Relaxed surfaces of SrNiIn4 (Cmcm)

Miller indices refer to the conventional cell with roughly a = 4.5 Å, b = 17.1 Å, c = 7.3 Å. A slab's termination, or an adsorbate's site, needn't be the most stable one. Unless it was free, the lattice is the bulk crystal's, which may come from another functional.

A (010) slab with In6 beyond the crystal's formula (14 In, 2 Ni and 2 Sr atoms), relaxed in r2SCAN+rVV10:
18
Lattice="4.4637 0 0 0 7.2662 0 0 0 28.0402" pbc="T T F"
In 0 1.817 7.977
In 0 5.45 8.161
In 2.232 0.069 9.664
In 2.232 3.564 9.664
In 0 1.817 11.088
Sr 0 5.45 11.772
In 2.232 0.361 12.995
In 2.232 3.272 12.995
Ni 0 1.817 13.624
Ni 2.232 5.45 14.416
In 0 3.994 15.045
In 0 6.906 15.045
Sr 2.232 1.817 16.268
In 2.232 5.45 16.952
In 0 3.702 18.376
In 0 7.198 18.376
In 2.232 1.817 19.879
In 2.232 5.45 20.063

A (010) slab with In14Sr2 beyond the crystal's formula (22 In, 2 Ni and 4 Sr atoms), relaxed in r2SCAN+rVV10:
28
Lattice="4.4637 0 0 0 7.2662 0 0 0 38.379" pbc="T T F"
In 0 1.817 9.451
In 2.232 3.95 9.658
In 2.232 6.949 9.658
In 0 3.992 11.796
In 0 6.907 11.796
Sr 2.232 1.817 12.905
In 2.232 5.45 13.39
In 0 0.028 14.928
In 0 3.605 14.928
In 2.232 1.817 16.241
Sr 2.232 5.45 16.898
In 0 0.363 18.192
In 0 3.27 18.192
Ni 2.232 1.817 18.786
Ni 0 5.45 19.593
In 2.232 3.996 20.187
In 2.232 6.903 20.187
Sr 0 1.817 21.481
In 0 5.45 22.138
In 2.232 3.661 23.451
In 2.232 7.238 23.451
In 0 1.817 24.989
Sr 0 5.45 25.474
In 2.232 0.359 26.583
In 2.232 3.274 26.583
In 0 0.317 28.721
In 0 3.316 28.721
In 2.232 5.45 28.928

A (010) slab with In24Sr4 beyond the crystal's formula (40 In, 4 Ni and 8 Sr atoms), relaxed in r2SCAN+rVV10:
52
Lattice="4.4637 0 0 0 14.5325 0 0 0 38.379" pbc="T T F"
In 2.232 10.446 9.518
In 0 8.654 9.806
In 2.232 5.744 10.109
In 2.232 13.199 10.238
In 0 3.903 11.412
In 0 11.253 11.728
In 0 14.275 11.729
In 0 6.821 12.017
Sr 2.232 1.843 12.8
Sr 2.232 9.075 12.937
In 2.232 5.342 13.425
In 2.232 12.655 13.515
In 0 3.663 14.852
In 0 10.871 14.936
In 0 14.501 14.884
In 0 7.305 15.005
In 2.232 1.808 16.184
In 2.232 9.099 16.269
Sr 2.232 5.457 16.91
Sr 2.232 12.7 16.946
In 0 3.268 18.111
In 0 0.356 18.181
In 0 7.632 18.201
In 0 10.545 18.24
Ni 2.232 1.801 18.733
Ni 2.232 9.104 18.804
Ni 0 5.428 19.575
Ni 0 12.732 19.646
In 2.232 3.987 20.139
In 2.232 6.9 20.178
In 2.232 14.177 20.198
In 2.232 11.264 20.268
Sr 0 1.833 21.433
Sr 0 9.075 21.469
In 0 5.433 22.11
In 0 12.724 22.195
In 2.232 3.661 23.443
In 2.232 7.228 23.374
In 2.232 0.032 23.495
In 2.232 10.869 23.527
In 0 1.877 24.864
In 0 9.19 24.954
Sr 0 5.457 25.442
Sr 0 12.69 25.579
In 2.232 7.712 26.361
In 2.232 0.257 26.65
In 2.232 3.28 26.651
In 2.232 10.629 26.967
In 0 1.334 28.141
In 0 8.789 28.27
In 2.232 5.879 28.573
In 0 4.087 28.861

A (010) slab with In10Sr2 beyond the crystal's formula (18 In, 2 Ni and 4 Sr atoms), relaxed in r2SCAN+rVV10:
24
Lattice="4.4637 0 0 0 7.2662 0 0 0 34.5012" pbc="T T F"
In 0 5.451 8.456
In 2.232 3.923 9.774
In 2.232 6.985 9.77
Sr 0 1.82 10.906
In 0 5.453 11.609
In 2.232 0.012 13.003
In 2.232 3.625 13.004
In 0 1.817 14.295
Sr 0 5.451 15.037
In 2.232 0.359 16.233
In 2.232 3.275 16.231
Ni 0 1.817 16.831
Ni 2.232 5.449 17.67
In 0 3.991 18.27
In 0 6.907 18.268
Sr 2.232 1.816 19.464
In 2.232 5.45 20.207
In 0 3.642 21.498
In 0 7.254 21.498
In 2.232 1.813 22.893
Sr 2.232 5.447 23.595
In 0 0.281 24.731
In 0 3.344 24.727
In 2.232 1.815 26.045

A (010) slab with In14Sr4 beyond the crystal's formula (30 In, 4 Ni and 8 Sr atoms), relaxed in r2SCAN+rVV10:
42
Lattice="4.4637 0 0 0 14.5325 0 0 0 34.5012" pbc="T T F"
In 0 12.713 8.476
In 2.232 11.172 9.847
In 2.232 14.25 9.854
Sr 0 2.008 10.872
Sr 0 8.879 10.855
In 0 5.444 11.547
In 0 12.707 11.621
In 2.232 0.123 13.001
In 2.232 3.706 12.962
In 2.232 7.184 12.964
In 2.232 10.78 12.993
In 0 1.909 14.298
In 0 8.991 14.27
Sr 0 12.726 15.007
Sr 0 5.439 15.119
In 2.232 0.363 16.235
In 2.232 7.621 16.205
In 2.232 10.539 16.19
In 2.232 3.272 16.251
Ni 0 1.824 16.848
Ni 0 9.077 16.819
Ni 2.232 5.456 17.682
Ni 2.232 12.709 17.653
In 0 3.993 18.311
In 0 6.911 18.296
In 0 11.26 18.25
In 0 14.169 18.266
Sr 2.232 9.094 19.382
Sr 2.232 1.806 19.494
In 2.232 5.542 20.231
In 2.232 12.624 20.203
In 0 3.753 21.508
In 0 7.349 21.538
In 0 10.826 21.539
In 0 14.409 21.5
In 2.232 1.826 22.88
In 2.232 9.089 22.954
Sr 2.232 5.654 23.646
Sr 2.232 12.524 23.629
In 0 0.282 24.647
In 0 3.361 24.654
In 2.232 1.819 26.025

A (010) slab with In12Sr4 beyond the crystal's formula (28 In, 4 Ni and 8 Sr atoms), relaxed in r2SCAN+rVV10:
40
Lattice="8.5278 0 0 3.8548 7.6068 0 0 0 30.4162" pbc="T T F"
In 9.614 5.902 7.729
In 12.055 7.41 7.729
Sr 8.907 2.853 8.845
Sr 6.571 6.656 8.838
In 5.834 0.912 9.483
In 3.453 4.793 9.483
In 3.164 1.946 10.831
In 6.123 3.759 10.831
In 9.298 5.712 10.92
In 12.371 7.6 10.92
In 6.571 6.656 12.244
In 8.907 2.853 12.256
Sr 5.812 0.946 13
Sr 3.474 4.759 13
In 0.314 0.188 14.189
In 2.804 1.718 14.151
In 6.483 3.987 14.151
In 8.973 5.517 14.189
Ni 8.907 2.853 14.807
Ni 6.571 6.656 14.789
Ni 4.643 2.853 15.627
Ni 10.835 6.656 15.609
In 7.046 1.714 16.227
In 2.241 3.991 16.227
In 4.556 0.183 16.266
In 4.731 5.522 16.266
Sr 1.547 0.956 17.416
Sr 7.74 4.75 17.416
In 4.643 2.853 18.173
In 10.835 6.656 18.161
In 7.371 1.908 19.496
In 10.444 3.797 19.496
In 5.092 5.75 19.585
In 8.05 7.562 19.585
In 1.525 0.989 20.934
In 7.762 4.716 20.934
Sr 4.643 2.853 21.578
Sr 10.835 6.656 21.572
In 7.687 2.099 22.688
In 10.128 3.607 22.688

A (010) slab (32 In, 8 Ni and 8 Sr atoms), relaxed in r2SCAN+rVV10:
48
Lattice="7.2662 0 0 0 8.9275 0 0 0 32.4587" pbc="T T F"
In 0.115 0 7.934
In 3.518 0 7.934
In 1.817 2.284 8.956
In 1.817 6.643 8.956
Sr 5.45 2.235 9.647
Sr 5.45 6.692 9.647
In 0.374 4.464 10.912
In 3.259 4.464 10.912
In 0.377 0 11
In 3.256 0 11
Ni 1.817 2.25 11.574
Ni 1.817 6.677 11.574
Ni 5.45 4.464 12.309
Ni 5.45 0 12.417
In 4 2.238 12.974
In 6.899 2.238 12.974
In 4 6.69 12.974
In 6.899 6.69 12.974
Sr 1.817 0 14.186
Sr 1.817 4.464 14.182
In 5.45 0 14.941
In 5.45 4.464 14.885
In 0 2.249 16.229
In 3.633 2.249 16.229
In 0 6.678 16.229
In 3.633 6.678 16.229
In 1.817 0 17.517
In 1.817 4.464 17.574
Sr 5.45 0 18.273
Sr 5.45 4.464 18.276
In 0.367 2.238 19.485
In 3.266 2.238 19.485
In 0.367 6.69 19.485
In 3.266 6.69 19.485
Ni 1.817 0 20.041
Ni 1.817 4.464 20.15
Ni 5.45 2.25 20.885
Ni 5.45 6.677 20.885
In 4.011 0 21.458
In 6.889 0 21.458
In 4.007 4.464 21.547
In 6.892 4.464 21.547
Sr 1.817 2.235 22.812
Sr 1.817 6.692 22.812
In 5.45 2.284 23.503
In 5.45 6.643 23.503
In 3.748 0 24.525
In 7.151 0 24.525

A (010) slab with In24Sr2 beyond the crystal's formula (40 In, 4 Ni and 6 Sr atoms), relaxed in r2SCAN+rVV10:
50
Lattice="4.4637 0 0 0 14.5325 0 0 0 34.5012" pbc="T T F"
In 0 7.594 7.861
In 0 10.536 7.856
In 0 4.721 8.441
In 0 13.41 8.454
In 2.232 6.712 9.817
In 2.232 11.44 9.81
In 2.232 0.277 9.931
In 2.232 3.349 9.942
Sr 0 9.08 11.022
In 0 5.293 11.569
In 0 12.859 11.572
In 2.232 0.089 12.952
In 2.232 3.531 12.955
In 2.232 7.214 12.974
In 2.232 10.957 12.982
In 0 1.813 14.198
In 0 9.086 14.303
Sr 0 5.436 14.997
Sr 0 12.729 14.999
In 2.232 3.267 16.238
In 2.232 7.624 16.245
In 2.232 0.361 16.25
In 2.232 10.552 16.255
Ni 0 1.811 16.789
Ni 0 9.088 16.833
Ni 2.232 5.445 17.669
Ni 2.232 12.721 17.712
In 0 3.981 18.246
In 0 6.909 18.256
In 0 11.266 18.263
In 0 14.172 18.251
Sr 2.232 1.803 19.502
Sr 2.232 9.097 19.504
In 2.232 5.447 20.198
In 2.232 12.72 20.303
In 0 3.576 21.52
In 0 7.319 21.528
In 0 11.001 21.547
In 0 14.443 21.549
In 2.232 1.673 22.929
In 2.232 9.24 22.932
Sr 2.232 5.453 23.479
In 0 11.183 24.559
In 0 14.255 24.57
In 0 3.092 24.691
In 0 7.82 24.684
In 2.232 1.122 26.047
In 2.232 9.811 26.06
In 2.232 3.996 26.645
In 2.232 6.939 26.641
